Relaxed point defects in MgZr6Sn (P-6m2)

Each is one defect in a periodic cell, named by the atoms that it adds and removes. Nearby atoms may have rearranged, and its site needn't be the most stable one. Unless it was free, the lattice is the bulk crystal's, which may come from another functional.

Ru in place of one Mg atom (Mg5RuSn6Zr36), relaxed in PBEsol:
48
Lattice="0 0 -10.2365 0 -10.812 0 -9.3635 5.406 0" pbc="T T T"
Zr -1.477 -8.161 -10.235
Zr -6.215 -5.439 -10.235
Mg -3.111 -5.403 -10.235
Zr -0.031 -5.43 -10.235
Ru -8.9 -5.143 -10.233
Zr -7.818 -2.662 -10.235
Zr -4.622 -2.668 -10.235
Zr -1.543 -2.625 -10.234
Mg -6.235 0.008 -10.235
Zr -3.045 -0.024 -10.234
Zr -4.718 2.688 -10.235
Zr -7.806 2.801 -10.235
Zr -3.121 -7.226 -7.694
Sn -0.007 -7.196 -7.669
Zr -7.898 -4.56 -7.745
Zr -4.711 -4.504 -7.662
Zr -1.574 -4.499 -7.675
Zr -6.256 -1.828 -7.662
Sn -3.126 -1.805 -7.675
Zr -0.016 -1.788 -7.675
Zr -7.819 0.91 -7.694
Zr -4.683 0.886 -7.675
Zr -1.557 0.881 -7.675
Sn -6.235 3.592 -7.669
Zr -4.703 -8.08 -5.117
Zr -1.538 -8.098 -5.116
Zr -6.267 -5.434 -5.116
Mg -3.124 -5.41 -5.116
Zr -7.84 -2.71 -5.116
Zr -4.653 -2.686 -5.116
Zr -1.583 -2.691 -5.117
Zr -9.349 -0.033 -5.117
Mg -6.247 -0.001 -5.116
Zr -3.122 -0.026 -5.117
Mg -0.018 -0.011 -5.117
Zr -7.782 2.717 -5.116
Sn -0.007 -7.196 -2.564
Zr -4.711 -4.503 -2.571
Zr -1.574 -4.498 -2.559
Zr -6.255 -1.828 -2.571
Sn -3.126 -1.805 -2.558
Zr -0.015 -1.788 -2.556
Zr -4.683 0.886 -2.559
Zr -1.556 0.881 -2.556
Sn -6.235 3.592 -2.564
Zr -3.121 -7.226 -2.539
Zr -7.897 -4.56 -2.487
Zr -7.818 0.91 -2.539

Ru in place of one Zr atom (Mg6RuSn6Zr35), relaxed in PBEsol:
48
Lattice="0 0 -10.2365 0 -10.812 0 -9.3635 5.406 0" pbc="T T T"
Zr -1.325 -8.154 -10.234
Zr -4.681 -8.099 -10.235
Zr -6.226 -5.357 -10.235
Mg -3.062 -5.434 -10.234
Zr -4.711 -2.732 -10.234
Zr -1.564 -2.699 -10.235
Zr -9.202 -0.174 -10.234
Mg -6.227 0.006 -10.235
Zr -3.12 -0.034 -10.235
Zr -7.768 2.727 -10.235
Mg -9.356 5.399 -10.235
Zr -7.819 -4.417 -7.807
Zr -6.321 -1.824 -7.808
Sn -6.243 -7.17 -7.69
Zr -3.101 -7.225 -7.698
Zr -4.66 -4.512 -7.68
Zr -1.531 -4.505 -7.698
Sn -3.149 -1.811 -7.69
Zr -0.004 -1.781 -7.679
Zr -7.799 0.938 -7.656
Zr -4.699 0.904 -7.679
Zr -1.586 0.887 -7.656
Sn -0.001 -7.202 -7.645
Zr -4.716 -8.076 -5.117
Zr -1.577 -8.091 -5.116
Mg -9.345 -5.384 -5.116
Zr -6.261 -5.412 -5.116
Mg -3.124 -5.398 -5.116
Zr -0.019 -5.392 -5.116
Zr -7.831 -2.681 -5.117
Zr -4.68 -2.675 -5.116
Zr -1.6 -2.68 -5.116
Mg -6.248 -0.018 -5.116
Zr -3.117 -0.045 -5.116
Zr -7.756 2.73 -5.116
Sn -0.001 -7.202 -2.587
Zr -4.66 -4.512 -2.552
Zr -0.004 -1.781 -2.554
Zr -7.799 0.939 -2.576
Zr -4.698 0.904 -2.554
Zr -1.586 0.887 -2.576
Sn -6.243 -7.17 -2.543
Zr -3.101 -7.224 -2.534
Zr -1.532 -4.506 -2.534
Sn -3.149 -1.811 -2.543
Zr -7.818 -4.418 -2.426
Zr -6.32 -1.824 -2.426
Ru -7.77 -2.716 -0.001

Ru in place of one Sn atom (Mg6RuSn5Zr36), relaxed in PBEsol:
48
Lattice="0 0 -10.2365 0 -10.812 0 -9.3635 5.406 0" pbc="T T T"
Zr -4.707 -8.088 -10.225
Zr -0.029 -5.502 -10.183
Zr -7.899 -2.681 -10.185
Zr -4.68 -2.695 -10.233
Zr -3.115 -0.033 -10.225
Zr -7.795 2.7 -10.234
Zr -1.484 -9.833 -7.676
Zr -3.016 -7.18 -7.676
Zr -7.784 -4.54 -7.675
Zr -4.682 -4.547 -7.676
Zr -1.582 -4.471 -7.675
Zr -6.26 -1.808 -7.675
Sn -3.125 -1.786 -7.676
Zr -0.037 -1.781 -7.676
Ru -8.892 -1.523 -7.671
Zr -7.814 0.892 -7.675
Zr -4.664 0.911 -7.677
Sn -6.229 3.594 -7.676
Zr -0.028 -5.502 -5.164
Zr -7.899 -2.68 -5.162
Zr -4.707 -8.089 -5.128
Zr -1.544 -8.1 -5.105
Zr -6.264 -5.432 -5.112
Mg -3.132 -5.409 -5.111
Zr -4.681 -2.697 -5.119
Zr -1.594 -2.71 -5.112
Mg -6.237 0.003 -5.106
Zr -3.116 -0.032 -5.128
Mg -0.008 -0.008 -5.111
Zr -7.797 2.701 -5.119
Zr -1.559 -9.898 -2.558
Zr -3.109 -7.214 -2.558
Zr -7.793 -4.496 -2.557
Zr -4.668 -4.52 -2.558
Zr -1.546 -4.502 -2.557
Sn -9.361 -1.801 -2.555
Zr -6.251 -1.814 -2.558
Sn -3.125 -1.803 -2.558
Zr -0.006 -1.784 -2.558
Zr -7.817 0.899 -2.558
Zr -4.686 0.898 -2.558
Sn -6.244 3.6 -2.558
Zr -1.545 -8.1 -0.008
Zr -6.265 -5.431 -0.003
Mg -3.131 -5.409 -0.003
Zr -1.594 -2.711 -0.003
Mg -6.238 0.002 -0.008
Mg -0.007 -0.007 -0.003
